Relaxed structures from a DFT study of these cases:
- Ti on Ga's site with added H near the interface of amorphous Al2O3 on amorphous InGaZnO4
- Ti on Ga's site near the interface of amorphous Al2O3 on amorphous InGaZnO4

They can include metastable forms and reference structures, such as a clean host or a free molecule. Learned potentials proposed many of the starting structures, and made any amorphous part.

A periodic cell (Al52Ga19HIn20O158TiZn20, charge +1, net moment 1 μB), relaxed in r2SCAN:
271
Lattice="11 0 0 0 11 0 0 0 25.6374" pbc="T T T"
O 7.579 9.499 0.214
O 0.278 9.931 0.237
Ga 8.29 3.772 0.313
In 2.572 3.96 0.5
O 5.691 7.196 0.63
Zn 6.969 0.274 0.694
Zn 3.554 0.546 0.683
Ga 5.692 5.315 1.068
O 8.969 5.345 1.09
In 3.572 7.526 1.084
O 1.388 7.734 1.132
In 9.412 9.1 1.051
O 5.856 3.246 1.167
In 10.95 6.157 1.173
O 3.839 5.396 1.321
O 3.096 2.211 1.643
O 9.079 2.672 1.595
Zn 10.98 2.907 1.64
O 3.338 9.83 1.607
O 0.415 0.986 1.742
Zn 1.461 9.653 1.843
O 0.935 4.479 2.175
O 5.825 0.302 2.351
O 8.783 10.632 2.436
O 9.638 7.56 2.535
Ga 5.779 2.134 2.563
O 6.397 5.57 2.851
Zn 8.45 5.83 2.951
Ga 10.359 0.32 3.075
O 4.295 7.713 3.086
Ga 2.836 2.03 3.435
Zn 8.841 2.893 3.492
O 0.386 9.744 3.491
In 4.266 9.892 3.502
O 1.041 6.732 3.7
O 7.142 2.124 3.82
O 4.584 2.708 3.888
Zn 4.977 4.719 3.946
Ga 1.32 4.891 3.965
Ga 10.725 7.996 3.977
In 7.369 10.933 4.107
O 2.914 0.384 4.203
O 9.39 4.556 4.237
Zn 2.865 7.135 4.26
In 6.044 7.336 4.272
O 1.641 3.025 4.371
O 10.096 1.488 4.473
O 6.025 9.398 4.465
O 3.2 5.208 4.564
O 7.942 6.889 4.986
Zn 1.583 10.191 5.023
O 2.943 8.841 5.132
Ga 5.741 2.446 5.465
O 6.174 4.26 5.517
O 8.761 10.064 5.451
Zn 0.102 2.972 5.634
O 10.673 8.152 5.786
O 6.581 0.905 5.92
O 0.839 4.92 5.896
In 8.326 4.985 5.952
O 5.062 6.844 6.106
In 2.776 4.041 6.34
In 9.764 0.554 6.453
O 4.155 2.365 6.589
In 8.659 8.241 6.562
Zn 0.294 6.546 6.74
O 0.837 10.769 6.735
In 3.858 8.28 6.933
Zn 2.721 0.92 7.026
O 9.721 2.65 7.024
O 1.502 2.532 7.163
Zn 5.714 5.398 7.258
O 4.156 10.39 7.299
O 9.409 6.313 7.385
O 1.743 7.675 7.638
In 6.354 10.812 7.629
O 7.433 4.431 7.783
O 7.035 8.818 7.789
Ga 0.808 9.292 7.869
O 4.004 4.535 8.037
O 8.425 0.423 8.113
Ga 4.401 2.63 8.516
In 8.076 2.552 8.502
O 6.068 1.83 8.64
O 10.123 9.062 8.635
In 0.228 3.059 8.756
Zn 8.551 5.515 9.004
O 3.286 1.153 9.089
O 4.154 8.31 9.072
O 5.89 6.114 9.225
Ga 3.856 10.228 9.184
O 1.939 9.771 9.362
O 10.888 1.185 9.628
Zn 2.231 7.671 9.629
In 6.301 8.131 9.62
O 9.434 3.821 9.652
Ga 4.42 5.215 9.806
O 5.633 10.357 9.889
In 9.33 10.897 9.948
O 1.7 3.903 9.983
Zn 1.597 0.541 10.075
Ga 10.014 7.914 10.132
O 8.347 7.069 10.215
O 4.507 3.41 10.322
O 0.523 6.939 10.421
Zn 6.107 1.241 10.547
O 8.044 1.49 10.581
O 3.238 6.336 10.745
Ga 2.884 2.974 11.159
O 9.796 9.375 11.314
In 1.133 5.266 11.569
O 2.17 1.376 11.695
In 9.201 2.825 11.674
O 3.377 9.186 11.909
Zn 7.761 6.299 11.967
Ti 4.247 7.343 12.022
O 5.871 8.434 12.011
O 5.705 5.977 12.093
O 5.178 1.183 12.22
O 10.966 3.623 12.267
Zn 5.052 10.275 12.296
O 8.161 4.505 12.413
O 2.81 4.22 12.492
H 5.662 5.09 12.513
O 10.089 1.087 12.811
Ga 0.909 1.335 13.026
Ga 9.803 8.982 13.11
O 8.337 7.764 13.242
Ga 2.192 9.261 13.296
O 0.577 8.291 13.413
O 3.473 7.114 13.529
Ga 5.901 2.017 13.65
O 0.553 5.622 13.618
O 7.729 2.196 13.833
O 5.767 3.86 13.839
Ga 6.705 8.417 13.795
Al 0.045 4 14.049
Zn 3.876 4.364 13.982
O 1.516 10.839 13.954
Al 7.757 4.042 14.059
O 6.267 10.178 14.058
O 1.043 2.57 14.338
Al 0.631 6.989 14.638
O 9.506 9.937 14.624
In 9.287 1.065 14.804
O 9.446 3.8 14.855
O 7.456 5.561 15.023
O 3.071 9.171 14.999
O 5.732 7.597 15.248
O 5.304 1.453 15.361
Al 3.661 7.493 15.387
O 4.113 5.694 15.502
O 10.21 7.237 15.617
O 1.97 6.777 15.711
Al 1.99 10.442 15.69
Al 6.186 10.928 15.655
O 3.123 3.446 15.763
Al 5.84 5.71 15.844
Al 8.644 6.483 16.039
Al 1.377 2.514 16.093
O 0.688 4.279 16.118
Al 9.841 8.976 16.096
O 7.82 0.303 16.232
Al 2.398 5.082 16.181
O 2.292 1.033 16.308
O 8.185 8.237 16.349
Al 4.62 2.737 16.44
O 0.492 9.664 16.372
O 10.555 1.88 16.465
Al 9.817 3.573 16.682
O 5.792 4.069 16.719
O 5.517 9.75 16.778
Al 6.522 8.228 16.942
O 8.093 2.791 17.249
O 8.922 5.14 17.186
O 3.935 7.684 17.311
O 6.644 6.388 17.375
Al 7.294 4.304 17.627
O 2.739 10.158 17.632
Al 7.893 1.139 17.791
O 2.518 5.227 17.921
Al 4.207 9.324 17.876
O 4.293 1.962 17.956
O 1.551 2.602 18.057
Al 0.989 9.586 18.086
Al 2.635 1.067 18.161
Al 2.744 6.894 18.399
O 10.316 3.513 18.51
O 10.182 9.1 18.538
O 6.471 0.529 18.648
O 1.375 7.957 18.58
Al 10.887 1.793 18.654
Al 1.135 4.311 18.684
O 6.741 8.51 18.712
O 0.897 0.219 18.815
O 9.333 0.804 18.75
O 0.101 5.756 18.881
Al 9.447 5.053 19.233
Al 7.199 6.791 19.153
O 7.472 4.736 19.331
O 8.934 6.843 19.335
Al 10.688 7.442 19.284
Al 5.118 1.509 19.498
O 4.549 9.343 19.645
Al 9.474 10.296 19.661
Al 6.379 9.967 19.815
O 3.343 0.869 19.887
O 3.464 6.749 19.994
O 5.949 6.386 20.348
O 0.456 1.926 20.441
O 1.859 4.26 20.375
O 5.997 2.8 20.459
O 7.993 10.185 20.52
Al 0.981 0.208 20.721
Al 6.153 4.621 20.799
Al 4.856 7.759 20.783
O 2.056 9.761 20.838
O 5.569 0.349 20.891
O 9.777 4.715 20.953
O 0.11 7.478 21.007
Al 3.753 10.453 20.977
Al 2.948 5.476 21.097
O 10.452 10.376 21.078
Al 1.288 3.001 21.501
O 6.216 8.778 21.457
O 4.38 4.564 21.635
Al 6.607 1.66 21.833
Al 0.061 5.79 21.835
Al 1.659 8.188 21.786
O 3.619 8.303 22.015
O 1.832 6.303 22.183
Al 7.594 9.625 22.154
O 8.271 2.35 22.255
O 7.189 4.865 22.301
Al 8.872 4.207 22.403
O 1.004 0.49 22.528
O 2.693 2.466 22.503
O 0.438 3.993 22.653
O 3.867 10.95 22.771
Al 4.145 3.372 22.925
Al 10.609 10.26 22.877
O 6.987 0.11 23.013
O 9.069 9.091 22.993
O 5.611 2.4 23.131
O 9.78 5.952 23.096
Al 2.47 0.869 23.318
O 0.771 8.88 23.277
O 5.025 6.464 23.541
Al 4.146 7.934 23.643
Al 6.575 5.78 23.702
Al 9.277 7.476 23.771
Al 5.351 10.851 23.758
Al 8.714 1.743 23.881
O 10.006 0.549 24.185
O 9.313 3.558 24.209
O 7.575 7.186 24.186
Al 0.097 3.957 24.348
O 5.364 9.142 24.25
O 4.061 3.492 24.688
O 2.829 8.063 24.769
O 2.148 0.548 24.974
Al 5.715 2.657 25.025
Al 1.045 8.411 25.017
O 6.689 4.628 25.086
O 5.199 0.829 25.242
O 7.504 1.968 25.179
O 0.997 5.173 25.219
O 10.27 7.679 25.229
Al 6.562 8.244 25.204
O 0.589 2.594 25.348
Al 0.446 0.761 25.512

A periodic cell (Al52Ga19HIn20O158TiZn20, charge +2), relaxed in HSE06:
271
Lattice="11 0 0 0 11 0 0 0 25.6374" pbc="T T T"
O 7.57 9.478 0.227
O 0.248 9.918 0.234
Ga 8.296 3.76 0.3
In 2.586 3.963 0.497
O 5.681 7.208 0.625
Zn 6.915 0.245 0.655
Zn 3.529 0.558 0.661
In 9.398 9.08 1.044
Ga 5.685 5.328 1.054
O 8.986 5.328 1.076
In 10.954 6.141 1.138
In 3.568 7.529 1.062
O 1.385 7.722 1.119
O 5.845 3.242 1.171
O 3.836 5.406 1.309
O 3.067 2.216 1.647
O 9.076 2.682 1.608
Zn 10.985 2.897 1.61
O 3.329 9.845 1.61
O 0.397 0.968 1.73
Zn 1.452 9.657 1.813
O 0.92 4.479 2.188
O 5.832 0.303 2.349
O 9.653 7.544 2.518
O 8.798 10.58 2.481
Ga 5.802 2.127 2.56
O 6.384 5.59 2.845
Zn 8.45 5.808 2.917
Ga 10.364 0.305 3.074
O 4.293 7.724 3.065
Ga 2.849 2.026 3.439
Zn 8.849 2.87 3.502
O 0.404 9.737 3.487
In 4.265 9.899 3.48
O 1.062 6.72 3.72
O 7.146 2.101 3.834
O 4.602 2.692 3.886
Zn 4.985 4.701 3.937
Ga 10.749 7.987 3.939
Ga 1.345 4.882 3.965
In 7.369 10.924 4.105
O 2.932 0.384 4.215
O 9.338 4.552 4.25
Zn 2.883 7.127 4.241
In 6.027 7.349 4.247
O 1.666 3.024 4.386
O 6.019 9.402 4.431
O 10.12 1.467 4.484
O 3.215 5.196 4.58
O 7.9 6.903 4.988
Zn 1.593 10.18 5.017
O 2.95 8.832 5.123
Ga 5.751 2.438 5.464
O 6.173 4.255 5.516
O 8.732 10.085 5.488
Zn 0.136 2.96 5.656
O 10.638 8.14 5.741
O 6.593 0.907 5.937
O 0.861 4.916 5.904
In 8.294 5.017 5.934
O 5.066 6.862 6.09
In 2.791 4.04 6.35
In 9.775 0.542 6.459
In 8.651 8.232 6.514
O 4.186 2.384 6.609
Zn 0.291 6.563 6.703
O 0.835 10.755 6.731
In 3.861 8.292 6.903
Zn 2.771 0.936 7.027
O 9.776 2.598 7.055
O 1.541 2.539 7.19
Zn 5.705 5.392 7.24
O 4.185 10.389 7.264
O 9.398 6.327 7.356
O 1.734 7.704 7.631
In 6.405 10.809 7.629
O 7.465 4.412 7.756
O 7.083 8.817 7.777
Ga 0.836 9.324 7.909
O 4.017 4.544 8.039
O 8.462 0.424 8.137
In 8.104 2.549 8.506
Ga 4.438 2.636 8.54
O 6.108 1.846 8.675
O 10.169 9.095 8.687
In 0.244 3.024 8.776
Zn 8.575 5.509 8.983
O 4.184 8.309 9.016
O 3.348 1.131 9.084
Ga 3.907 10.219 9.137
O 5.916 6.115 9.198
O 1.997 9.774 9.368
O 10.972 1.141 9.609
O 9.447 3.798 9.646
Zn 2.241 7.662 9.615
In 6.304 8.119 9.57
Ga 4.445 5.238 9.813
O 5.71 10.319 9.785
O 1.657 3.935 9.998
In 9.397 10.913 9.96
Zn 1.687 0.541 10.11
O 8.362 7.067 10.203
Ga 10.015 7.932 10.158
O 4.475 3.437 10.321
O 0.518 6.951 10.439
Zn 6.173 1.158 10.554
O 8.104 1.471 10.592
O 3.277 6.381 10.723
Ga 2.855 3.043 11.172
O 9.762 9.386 11.333
In 1.08 5.28 11.594
O 2.18 1.433 11.714
In 9.189 2.826 11.721
O 3.374 9.188 11.947
O 5.699 5.966 12.046
Zn 7.755 6.308 11.967
Ti 4.259 7.353 12.037
O 5.863 8.435 12.023
O 5.245 1.145 12.22
O 10.945 3.638 12.289
O 8.156 4.512 12.418
Zn 5.008 10.264 12.44
O 2.792 4.292 12.49
H 5.665 5.097 12.498
O 10.104 1.098 12.836
Ga 0.922 1.344 13.052
Ga 9.787 8.991 13.136
O 8.325 7.777 13.238
Ga 2.175 9.247 13.323
O 0.556 8.294 13.429
O 3.513 7.113 13.538
O 0.503 5.643 13.623
Ga 5.916 2.023 13.652
O 7.742 2.208 13.825
O 5.76 3.861 13.822
Ga 6.704 8.409 13.823
Zn 3.87 4.371 13.99
O 1.534 10.842 13.958
Al 0.04 4.013 14.081
Al 7.756 4.055 14.067
O 6.25 10.163 14.095
O 1.056 2.591 14.341
O 9.497 9.943 14.648
Al 0.603 6.992 14.662
In 9.282 1.069 14.818
O 9.435 3.809 14.867
O 7.447 5.569 15.03
O 3.06 9.162 15.007
O 5.729 7.594 15.261
O 5.304 1.459 15.354
Al 3.654 7.488 15.402
O 4.111 5.695 15.52
O 10.189 7.245 15.644
O 1.965 6.767 15.698
Al 1.991 10.443 15.704
Al 6.178 10.936 15.683
O 3.124 3.452 15.764
Al 5.836 5.711 15.858
Al 1.368 2.52 16.099
O 0.684 4.285 16.105
Al 8.62 6.491 16.07
Al 9.831 8.981 16.128
O 7.809 0.325 16.236
Al 2.394 5.08 16.19
O 2.284 1.039 16.31
O 10.543 1.888 16.448
Al 4.617 2.741 16.442
O 8.167 8.249 16.356
O 0.492 9.663 16.369
Al 9.803 3.571 16.691
O 5.794 4.068 16.719
O 5.509 9.751 16.792
Al 6.508 8.227 16.955
O 8.916 5.138 17.197
O 8.091 2.797 17.266
O 3.921 7.685 17.317
O 6.652 6.387 17.376
Al 7.289 4.308 17.637
O 2.732 10.161 17.623
Al 7.89 1.146 17.8
O 2.5 5.231 17.925
Al 4.195 9.323 17.883
O 4.29 1.962 17.952
O 1.542 2.605 18.053
Al 0.984 9.587 18.083
Al 2.63 1.071 18.159
Al 2.731 6.895 18.405
O 10.317 3.515 18.51
O 10.169 9.099 18.511
O 1.365 7.961 18.584
O 6.468 0.533 18.651
O 9.335 0.805 18.744
Al 10.887 1.795 18.663
Al 1.125 4.312 18.691
O 6.716 8.497 18.722
O 0.893 0.217 18.814
O 0.094 5.757 18.889
Al 9.44 5.059 19.232
Al 7.191 6.784 19.164
O 7.459 4.746 19.337
O 8.928 6.847 19.327
Al 10.68 7.443 19.282
Al 5.113 1.509 19.496
O 4.537 9.348 19.647
Al 9.471 10.294 19.648
Al 6.368 9.966 19.818
O 3.343 0.868 19.876
O 3.461 6.746 19.993
O 0.46 1.922 20.438
O 1.857 4.258 20.376
O 5.943 6.388 20.363
O 5.982 2.806 20.461
O 7.99 10.177 20.504
Al 0.972 0.203 20.718
Al 6.141 4.625 20.811
Al 4.849 7.764 20.778
O 2.052 9.763 20.841
O 5.566 0.356 20.891
O 9.764 4.718 20.95
O 0.099 7.481 21.003
Al 3.744 10.458 20.968
Al 2.941 5.478 21.099
O 10.445 10.368 21.065
Al 1.284 3.001 21.498
O 6.204 8.793 21.452
O 4.368 4.568 21.652
Al 6.599 1.671 21.827
Al 0.05 5.79 21.823
Al 1.649 8.185 21.78
O 3.609 8.293 22.012
Al 7.589 9.632 22.14
O 1.816 6.303 22.173
O 8.258 2.358 22.251
O 7.179 4.863 22.311
Al 8.867 4.213 22.403
O 0.985 0.485 22.521
O 2.678 2.462 22.512
O 0.423 3.988 22.642
O 3.854 10.952 22.76
Al 4.136 3.361 22.926
Al 10.596 10.252 22.865
O 6.99 0.118 23.005
O 9.057 9.088 22.983
O 5.597 2.386 23.133
O 9.774 5.949 23.089
Al 2.449 0.858 23.308
O 0.757 8.875 23.272
O 5.03 6.486 23.566
Al 4.142 7.949 23.638
Al 6.57 5.782 23.707
Al 5.345 10.867 23.73
Al 9.275 7.474 23.758
Al 8.695 1.736 23.867
O 9.986 0.539 24.172
O 9.306 3.553 24.205
O 7.576 7.184 24.185
O 5.362 9.159 24.239
Al 0.094 3.932 24.335
O 4.06 3.486 24.689
O 2.826 8.076 24.768
O 2.123 0.529 24.961
Al 5.711 2.656 25.024
Al 1.034 8.41 25.007
O 6.685 4.635 25.1
O 5.19 0.825 25.232
O 7.497 1.971 25.176
O 1.004 5.128 25.223
O 10.266 7.669 25.221
Al 6.55 8.24 25.182
O 0.565 2.569 25.334
Al 0.419 0.746 25.492

A periodic cell (Al52Ga19HIn20O158TiZn20, charge +2), relaxed in HSE06:
271
Lattice="11 0 0 0 11 0 0 0 25.6374" pbc="T T T"
O 7.577 9.48 0.225
O 0.266 9.927 0.231
Ga 8.314 3.764 0.29
In 2.599 3.965 0.481
O 5.702 7.208 0.64
Zn 6.932 0.248 0.667
Zn 3.548 0.564 0.664
Ga 5.696 5.324 1.048
In 9.411 9.1 1.03
O 8.996 5.331 1.078
In 10.961 6.152 1.126
In 3.584 7.531 1.058
O 1.402 7.73 1.12
O 5.85 3.244 1.168
O 3.846 5.406 1.304
O 3.08 2.224 1.649
O 9.086 2.687 1.603
Zn 10.994 2.91 1.601
O 3.334 9.86 1.622
O 0.405 0.982 1.73
Zn 1.458 9.666 1.813
O 0.919 4.494 2.18
O 5.833 0.32 2.359
O 9.648 7.563 2.504
O 8.79 10.608 2.465
Ga 5.792 2.144 2.566
O 6.381 5.588 2.847
Zn 8.447 5.835 2.91
Ga 10.353 0.331 3.066
O 4.278 7.735 3.068
Ga 2.84 2.036 3.436
Zn 8.831 2.897 3.485
O 0.393 9.759 3.476
In 4.248 9.912 3.497
O 1.046 6.738 3.715
O 7.136 2.129 3.844
O 4.591 2.712 3.892
Zn 4.972 4.716 3.927
Ga 10.737 8.009 3.925
Ga 1.336 4.902 3.951
In 7.345 10.945 4.091
O 2.92 0.403 4.233
Zn 2.863 7.146 4.239
In 6.004 7.359 4.241
O 9.33 4.564 4.257
O 1.659 3.045 4.377
O 6.007 9.413 4.433
O 10.112 1.497 4.484
O 3.204 5.217 4.568
O 7.886 6.927 4.954
Zn 1.568 10.192 5.017
O 2.925 8.842 5.132
Ga 5.727 2.46 5.477
O 6.151 4.28 5.537
O 8.72 10.122 5.462
Zn 0.098 2.997 5.621
O 10.619 8.169 5.724
O 6.543 0.911 5.927
O 0.839 4.933 5.894
In 8.256 5.048 5.918
O 5.047 6.878 6.095
In 2.775 4.048 6.319
In 9.748 0.574 6.449
In 8.619 8.277 6.481
O 4.167 2.406 6.617
Zn 0.254 6.582 6.681
O 0.798 10.774 6.72
In 3.835 8.298 6.918
Zn 2.77 0.94 6.997
O 1.528 2.543 7.15
O 9.752 2.634 7.077
Zn 5.664 5.403 7.255
O 9.35 6.382 7.317
O 4.13 10.397 7.261
O 1.684 7.711 7.646
In 6.356 10.84 7.63
O 7.469 4.433 7.769
O 7.062 8.85 7.768
Ga 0.8 9.346 7.897
O 3.952 4.56 8.037
O 8.411 0.492 8.11
In 8.099 2.618 8.548
Ga 4.369 2.668 8.57
O 10.09 9.152 8.612
O 6.07 1.955 8.699
In 0.239 3.01 8.705
Zn 8.535 5.591 8.94
O 4.169 8.338 9.023
O 3.301 1.138 9.067
Ga 3.86 10.225 9.146
O 5.863 6.118 9.191
O 1.933 9.764 9.379
O 10.965 1.152 9.573
Zn 2.115 7.62 9.628
In 6.276 8.146 9.567
O 9.628 4.063 9.672
O 5.688 10.392 9.722
Ga 4.367 5.285 9.802
In 9.379 10.944 9.888
Zn 1.676 0.553 10.129
O 1.505 4.004 10.062
Ga 9.837 7.999 10.069
O 8.221 7.097 10.187
O 0.266 6.919 10.314
O 4.309 3.498 10.356
Zn 6.125 1.2 10.525
O 8.101 1.553 10.516
O 3.227 6.441 10.683
Ga 2.692 3.175 11.231
In 0.072 5.079 11.197
O 9.677 9.421 11.271
O 2.142 1.5 11.71
Ti 4.255 7.431 11.937
O 5.876 8.546 11.937
O 3.379 9.316 11.887
In 9.048 2.569 12.001
Zn 7.531 6.249 11.967
O 5.522 6.082 12.123
O 5.308 1.188 12.231
O 10.846 3.42 12.344
O 8.254 4.533 12.417
Zn 4.997 10.32 12.443
O 2.929 4.253 12.713
O 10.13 0.892 12.878
H 2.162 4.8 12.97
Ga 0.942 1.238 13.076
Ga 9.786 8.954 13.062
O 8.301 7.756 13.162
O 0.563 8.241 13.321
Ga 2.239 9.159 13.321
Zn 4.56 4.953 13.45
O 0.586 5.502 13.398
O 3.443 7.259 13.465
Ga 5.976 1.984 13.705
O 7.849 2.129 13.784
Ga 6.698 8.425 13.759
O 5.971 3.787 13.956
O 1.554 10.752 13.964
Al 0.073 3.948 14.128
Al 7.792 4.082 14.078
O 6.263 10.178 14.092
O 1.066 2.506 14.334
Al 0.653 6.867 14.468
O 9.509 9.847 14.615
In 9.35 0.95 14.888
O 9.441 3.816 14.873
O 7.478 5.582 15.044
O 3.106 9.153 15.035
O 5.796 7.612 15.247
O 5.356 1.44 15.387
O 4.198 5.68 15.364
Al 3.68 7.468 15.351
O 1.999 6.684 15.543
O 10.244 7.138 15.48
Al 2.007 10.389 15.716
Al 6.195 10.906 15.702
O 3.118 3.389 15.85
Al 5.875 5.717 15.9
O 0.702 4.269 15.988
Al 8.701 6.431 16.037
Al 9.918 8.862 16.025
Al 1.454 2.509 16.087
Al 2.486 5.026 16.077
O 7.836 0.277 16.25
O 2.276 0.981 16.321
O 10.557 1.863 16.443
Al 4.633 2.748 16.442
O 8.293 8.169 16.408
O 0.504 9.602 16.386
Al 9.809 3.533 16.69
O 5.795 4.085 16.775
O 5.555 9.71 16.808
Al 6.607 8.219 16.955
O 8.939 5.112 17.205
O 8.1 2.77 17.256
O 3.92 7.635 17.271
O 6.66 6.394 17.405
O 2.752 10.116 17.64
Al 7.31 4.281 17.658
Al 7.917 1.119 17.809
O 2.501 5.221 17.835
O 4.317 1.92 17.944
Al 4.215 9.266 17.862
O 1.557 2.586 18.045
Al 0.999 9.556 18.113
Al 2.654 1.039 18.154
Al 2.75 6.854 18.379
O 10.345 3.498 18.493
O 1.395 7.92 18.582
O 10.232 9.078 18.611
O 6.497 0.515 18.657
Al 10.921 1.779 18.664
Al 1.173 4.298 18.67
O 6.788 8.498 18.728
O 0.922 0.203 18.819
O 9.365 0.791 18.752
O 0.132 5.731 18.912
Al 9.476 5.034 19.242
Al 7.232 6.779 19.171
O 8.965 6.813 19.349
Al 10.712 7.422 19.311
O 7.493 4.717 19.352
Al 5.129 1.487 19.491
O 4.57 9.315 19.631
Al 9.498 10.288 19.675
Al 6.399 9.953 19.815
O 3.36 0.846 19.881
O 3.5 6.713 19.962
O 0.49 1.915 20.44
O 1.914 4.237 20.352
O 5.98 6.376 20.363
O 5.997 2.787 20.461
O 8.011 10.188 20.523
Al 1.001 0.195 20.724
Al 6.17 4.609 20.805
Al 4.878 7.748 20.762
O 2.071 9.742 20.842
O 5.581 0.334 20.891
O 9.796 4.689 20.962
O 0.12 7.462 21.03
Al 3.769 10.433 20.962
Al 2.978 5.466 21.086
O 10.466 10.384 21.092
Al 1.327 2.995 21.486
O 6.23 8.778 21.453
O 4.404 4.565 21.654
Al 6.615 1.652 21.822
Al 0.082 5.77 21.834
Al 1.672 8.17 21.784
O 3.637 8.27 21.999
Al 7.61 9.622 22.148
O 1.855 6.288 22.164
O 8.272 2.346 22.25
O 7.2 4.853 22.312
Al 8.878 4.192 22.4
O 1.018 0.477 22.53
O 2.716 2.449 22.502
O 0.483 3.988 22.64
O 3.877 10.93 22.763
Al 4.165 3.354 22.921
Al 10.624 10.251 22.875
O 7.011 0.111 23.013
O 9.08 9.082 22.992
O 5.619 2.373 23.134
O 9.807 5.932 23.103
Al 2.483 0.851 23.308
O 0.783 8.87 23.276
O 5.051 6.477 23.59
Al 4.164 7.941 23.631
Al 6.593 5.776 23.705
Al 5.366 10.857 23.734
Al 9.3 7.465 23.756
Al 8.707 1.723 23.865
O 10.008 0.541 24.178
O 9.33 3.543 24.197
O 7.6 7.176 24.188
O 5.382 9.149 24.239
Al 0.115 3.94 24.323
O 4.08 3.482 24.684
O 2.849 8.077 24.767
O 2.147 0.538 24.964
Al 5.729 2.648 25.022
Al 1.056 8.413 25.008
O 6.706 4.63 25.1
O 5.209 0.818 25.236
O 7.514 1.971 25.178
O 1.019 5.138 25.218
O 10.285 7.674 25.222
Al 6.568 8.23 25.183
O 0.591 2.582 25.333
Al 0.442 0.757 25.488
